Relaxed structures: Al0.0625Ga0.9375As0.8125Sb0.1875/Al0.75Ga0.25As0.875Sb0.125 on In0.5625Al0.4375P(001)

Each layer is strained to the substrate's lattice, and an alloy is one quasirandom cell.

Bulk Al0.75Ga0.25As0.875Sb0.125, strained in its (001) plane (12 Al, 14 As, 4 Ga and 2 Sb atoms), relaxed in r2SCAN+rVV10:
32
Lattice="8.0624 0 0 0 8.0624 0 0 0 11.4913" pbc="T T T"
Al 0.092 4.016 0.608
Al 3.928 4.031 0.635
Al 0.009 0.017 0.686
Ga 4.025 8.061 0.71
As 1.999 0.02 2.128
As 6.067 0.031 2.12
As 1.995 4.006 2.133
Sb 6.054 4.016 2.133
Al 1.92 6.048 3.502
Al 2.013 2.007 3.597
Al 6.158 6.156 3.59
Al 6.046 1.922 3.684
Sb 4.018 6.06 5.049
As 0.02 2 5.058
As 4.011 1.995 5.064
As 0.031 6.063 5.064
Al 0.014 0.005 6.489
Ga 4.032 3.949 6.545
Al 0 4.026 6.47
Ga 4.014 0.076 6.571
As 1.993 0.018 7.929
As 6.064 0.014 7.929
As 1.999 4.014 7.927
As 6.065 4.016 7.93
Al 2.005 2.001 9.339
Al 6.044 6.048 9.332
Ga 2.017 6.064 9.313
Al 6.057 2.014 9.354
As 0.013 1.997 10.739
As 4.017 2 10.745
As 0.012 6.064 10.744
As 4.017 6.06 10.744

A superlattice of the two layers (21 Al, 40 As, 27 Ga and 8 Sb atoms), relaxed in r2SCAN:
96
Lattice="8.0624 0 0 0 8.0624 0 0 0 34.5548" pbc="T T T"
Ga 0.088 4.022 0.65
Ga 3.935 3.923 0.741
Al 0.021 0.015 0.761
Ga 4.014 0.076 0.863
As 1.988 0.025 2.212
As 6.075 0.027 2.215
As 1.988 4.005 2.2
Sb 6.068 4.007 2.196
Ga 1.991 1.998 3.642
Ga 2.005 6.064 3.583
Ga 6.074 1.934 3.74
Ga 6.056 6.13 3.678
As 3.999 6.08 5.011
As 0.034 1.985 5.119
As 4.002 1.988 5.065
As 0.03 6.076 5.063
Ga 0.088 4.042 6.448
Ga 3.951 4.06 6.389
Ga 0.019 8.05 6.542
Ga 4.013 8.037 6.489
Sb 6.025 4.049 7.923
As 2.044 4.058 7.913
As 2.038 8.042 7.921
As 6.024 8.034 7.926
Ga 2.091 2.006 9.278
Ga 5.945 1.923 9.382
Ga 2.028 6.067 9.365
Ga 6.043 6.127 9.464
Sb 0.022 1.993 10.832
As 3.986 1.984 10.824
As 0.036 6.094 10.826
As 4.004 6.077 10.828
Ga 3.953 4.036 12.19
Ga 0.096 4.137 12.273
Ga 4.011 8.054 12.286
Al 0.008 7.967 12.387
As 2.048 4.058 13.731
Sb 6.03 4.054 13.739
As 2.038 8.04 13.729
As 6.018 8.035 13.746
Ga 2.03 1.995 15.106
Ga 6.036 1.925 15.214
Ga 2.048 6.072 15.166
Ga 6.017 6.132 15.278
As 0.04 1.979 16.542
As 3.995 1.985 16.596
As 0.038 6.084 16.601
As 3.993 6.082 16.658
Al 0.092 4.004 17.91
Al 0.029 0.031 18.026
Al 3.926 4.02 17.977
Ga 3.995 0.016 18.086
As 6.072 0.043 19.445
As 1.984 0.03 19.501
As 1.983 3.999 19.458
Sb 6.065 4.006 19.451
Al 1.913 6.039 20.835
Al 2.006 2.019 20.946
Al 6.167 6.157 20.901
Al 6.051 1.924 21.017
As 0.016 2.004 22.398
As 4.014 1.998 22.393
As 0.025 6.061 22.392
Sb 4.024 6.056 22.361
Al 0.012 0.003 23.816
Al 8.059 4.03 23.801
Ga 4.015 0.07 23.89
Ga 4.035 3.953 23.868
As 2.001 4.017 25.248
As 1.995 0.018 25.25
As 6.063 0.012 25.252
As 6.064 4.018 25.252
Ga 2.017 6.064 26.635
Al 2.008 2.003 26.658
Al 6.057 2.016 26.669
Al 6.044 6.046 26.651
As 0.012 2 28.053
As 4.021 2.005 28.059
As 0.008 6.059 28.06
As 4.02 6.056 28.06
Al 0.09 4.015 29.422
Al 3.93 4.031 29.446
Al 8.061 0.016 29.481
Ga 4.034 8.061 29.503
As 1.999 0.016 30.892
As 6.067 0.027 30.93
As 1.997 4.007 30.942
Sb 6.053 4.018 30.95
Al 1.933 6.069 32.285
Al 2.015 1.98 32.371
Al 6.161 6.156 32.411
Al 6.045 1.92 32.492
As 0.039 1.974 33.836
As 3.993 1.958 33.852
As 0.058 6.092 33.852
Sb 4.007 6.073 33.861
